Relaxed structures: Pnma Sb2S3(100) on Pm-3m SrTiO3(110)

1 cell of Sb2S3(100) on 2 of SrTiO3(110), with [010] along [001]; the film is strained by +1.6% and −1.6% in the plane and +0.1% along its normal. The learned potential PET-MAD placed the film on the substrate, for up to three pairs of terminations. DFT then relaxed up to 6 Å on each side of the interface, with the rest of the substrate held and the rest of the film rigid, and the same atoms of each slab alone.

The interface (42 O, 24 S, 16 Sb, 14 Sr and 14 Ti atoms), relaxed in r2SCAN+rVV10:
110
Lattice="3.902 0 0 0 11.0365 0 0 0 56" pbc="T T F"
O 1.954 4.438 7.051
O 1.954 9.956 7.051
O 0.002 2.602 7.957
O 0.002 8.12 7.957
Sr 0.001 0.075 8.133
Ti 1.952 3.034 8.08
Sr 0.001 5.593 8.133
Ti 1.952 8.552 8.08
O 1.952 1.203 9.37
O 1.952 6.721 9.37
O 1.95 3.964 9.63
O 1.95 9.482 9.63
Ti 1.953 0.065 10.857
Sr 0.001 2.793 10.903
O 0 5.502 10.865
Ti 1.953 5.583 10.857
Sr 0.001 8.312 10.903
O 0 11.02 10.865
O 1.951 1.38 12.25
O 1.951 4.139 12.25
O 1.951 6.898 12.25
O 1.951 9.657 12.25
Sr 0 0 13.63
O 0 2.759 13.63
Ti 1.951 2.759 13.63
Sr 0 5.518 13.63
O 0 8.277 13.63
Ti 1.951 8.277 13.63
O 1.951 1.38 15.009
O 1.951 4.139 15.009
O 1.951 6.898 15.009
O 1.951 9.657 15.009
O 0 0 16.389
Ti 1.951 0 16.389
Sr 0 2.759 16.389
O 0 5.518 16.389
Ti 1.951 5.518 16.389
Sr 0 8.277 16.389
O 1.951 1.38 17.768
O 1.951 4.139 17.768
O 1.951 6.898 17.768
O 1.951 9.657 17.768
Sr 0 0 19.148
O 0 2.759 19.148
Ti 1.951 2.759 19.148
Sr 0 5.518 19.148
O 0 8.277 19.148
Ti 1.951 8.277 19.148
O 1.952 4.162 20.465
O 1.951 9.677 20.457
O 1.951 1.396 20.577
O 1.952 6.93 20.613
Sr 3.901 2.775 21.843
Ti 1.95 0.019 21.885
O 0.001 5.489 21.925
Sr 3.901 8.252 21.863
O 0 10.974 21.887
Ti 1.947 5.55 21.965
O 1.952 3.885 23.075
O 1.952 9.422 23.104
O 1.951 1.117 23.406
O 1.952 6.652 23.497
Ti 1.951 2.909 24.599
Ti 1.952 8.46 24.648
Sr 3.901 11.033 24.552
O 0 2.504 24.722
O 0 8.177 24.724
Sr 0.001 5.568 24.887
O 1.952 4.258 25.691
O 1.949 9.902 25.722
S 1.956 7.172 27.168
Sb 0.017 8.882 27.734
S 0.001 4.38 27.974
S 1.952 10.659 28.955
Sb 1.951 5.376 29.22
Sb 0.007 1.711 29.802
S 0.003 7.955 30.056
S 1.954 3.096 30.829
Sb 1.946 9.559 31.173
S 0.002 0.337 31.852
S 1.957 5.824 32.858
Sb 0.01 4.121 33.497
S 0.009 8.566 33.787
S 1.96 2.373 34.626
Sb 1.96 7.334 34.894
Sb 0.011 0.126 35.482
S 0.007 5.11 35.763
S 1.963 9.96 36.606
Sb 1.961 3.341 36.9
S 0.008 1.635 37.527
S 1.963 7.169 38.592
Sb 0.008 8.872 39.231
S 0.008 4.423 39.519
S 1.962 10.62 40.363
Sb 1.96 5.652 40.624
Sb 0.008 1.822 41.228
S 0.012 7.884 41.497
S 1.958 3.034 42.337
Sb 1.959 9.646 42.624
S 0.01 0.316 43.272
S 1.96 5.871 44.265
Sb 0.006 4.122 44.934
S 0.008 8.608 45.29
S 1.965 2.421 46.039
Sb 1.959 7.278 46.335
Sb 0.009 10.976 47.013
S 0.008 5.169 47.16
S 1.96 9.899 48.209
Sb 1.96 3.294 48.316
S 0.009 1.679 48.988

The strained slab of Pnma Sb2S3(100) alone (24 S and 16 Sb atoms), relaxed in r2SCAN+rVV10:
40
Lattice="3.902 0 0 0 11.0365 0 0 0 35.84" pbc="T T F"
S 1.964 7.17 6.979
Sb 0.013 8.803 7.67
S 0.013 4.354 7.78
S 1.963 10.64 8.819
Sb 1.964 5.479 8.946
Sb 0.012 1.775 9.651
S 0.012 7.906 9.934
S 1.963 3.076 10.702
Sb 1.96 9.62 11.055
S 0.011 0.339 11.708
S 1.96 5.812 12.717
Sb 0.013 4.109 13.356
S 0.013 8.554 13.646
S 1.963 2.361 14.485
Sb 1.963 7.322 14.753
Sb 0.014 0.114 15.341
S 0.01 5.098 15.622
S 1.966 9.948 16.465
Sb 1.964 3.329 16.759
S 0.011 1.623 17.386
S 1.966 7.157 18.451
Sb 0.011 8.86 19.09
S 0.011 4.411 19.378
S 1.965 10.608 20.222
Sb 1.963 5.64 20.483
Sb 0.011 1.81 21.087
S 0.015 7.871 21.356
S 1.961 3.022 22.195
Sb 1.963 9.633 22.483
S 0.013 0.304 23.131
S 1.963 5.859 24.124
Sb 0.009 4.11 24.794
S 0.011 8.596 25.149
S 1.968 2.409 25.898
Sb 1.963 7.266 26.194
Sb 0.013 10.964 26.872
S 0.011 5.157 27.019
S 1.963 9.887 28.068
Sb 1.963 3.282 28.175
S 0.012 1.667 28.847
